Relaxed crystal structures

Na4CrO5 (I4), relaxed in r2SCAN:
{"group": "I4", "cell": {"a": 6.995, "c": 4.851}, "sites": [["Na", "8c", 0.0963, 0.3003, 0], ["Cr", "2a", 0, 0, 0.4412], ["O", "2a", 0, 0, 0.0984], ["O", "8c", 0.0758, 0.2381, 0.5214]]}

MgCd4O5 (I-4), relaxed in r2SCAN:
{"group": "I-4", "cell": {"a": 7.83, "c": 4.981}, "sites": [["Mg", "2a", 0, 0, 0], ["Cd", "8g", 0.1029, 0.2948, 0.5019], ["O", "2c", 0, 0.5, 0.25], ["O", "8g", 0.0898, 0.8146, 0.7725]]}

Cd4ZnO5 (R3m), relaxed in r2SCAN:
{"group": "R3m", "cell": {"a": 3.489, "c": 43.648}, "sites": [["Cd", "3a", 0, 0, 0], ["Cd", "3a", 0, 0, 0.1951], ["Cd", "3a", 0, 0, 0.4025], ["Cd", "3a", 0, 0, 0.5975], ["Zn", "3a", 0, 0, 0.7985], ["O", "3a", 0, 0, 0.0499], ["O", "3a", 0, 0, 0.245], ["O", "3a", 0, 0, 0.4529], ["O", "3a", 0, 0, 0.6475], ["O", "3a", 0, 0, 0.8428]]}

Cd4ZnO5 (I-4), relaxed in r2SCAN:
{"group": "I-4", "cell": {"a": 7.829, "c": 4.98}, "sites": [["Zn", "2a", 0, 0, 0], ["Cd", "8g", 0.103, 0.2945, 0.5001], ["O", "2c", 0, 0.5, 0.25], ["O", "8g", 0.0894, 0.8139, 0.7727]]}

K4TeO5 (I4), relaxed in r2SCAN:
{"group": "I4", "cell": {"a": 7.995, "c": 5.589}, "sites": [["K", "8c", 0.0902, 0.2994, 0], ["Te", "2a", 0, 0, 0.4638], ["O", "2a", 0, 0, 0.1313], ["O", "8c", 0.0745, 0.2243, 0.5245]]}

Rb4TeO5 (I4), relaxed in r2SCAN:
{"group": "I4", "cell": {"a": 8.343, "c": 5.864}, "sites": [["Rb", "8c", 0.0899, 0.2998, 0], ["Te", "2a", 0, 0, 0.467], ["O", "2a", 0, 0, 0.15], ["O", "8c", 0.0734, 0.2141, 0.5271]]}

Cs4TeO5 (I4), relaxed in r2SCAN:
{"group": "I4", "cell": {"a": 8.844, "c": 6.099}, "sites": [["Cs", "8c", 0.0978, 0.2992, 0], ["Te", "2a", 0, 0, 0.4675], ["O", "2a", 0, 0, 0.1624], ["O", "8c", 0.0703, 0.2012, 0.5273]]}

Rb4PaO5 (I4), relaxed in r2SCAN:
{"group": "I4", "cell": {"a": 8.722, "c": 5.597}, "sites": [["Rb", "8c", 0.0956, 0.3027, 0], ["Pa", "2a", 0, 0, 0.4734], ["O", "2a", 0, 0, 0.0916], ["O", "8c", 0.0764, 0.2259, 0.5045]]}

Cs4PaO5 (I4), relaxed in r2SCAN:
{"group": "I4", "cell": {"a": 9.154, "c": 5.941}, "sites": [["Cs", "8c", 0.098, 0.3013, 0], ["Pa", "2a", 0, 0, 0.4714], ["O", "2a", 0, 0, 0.1152], ["O", "8c", 0.0748, 0.2136, 0.5056]]}
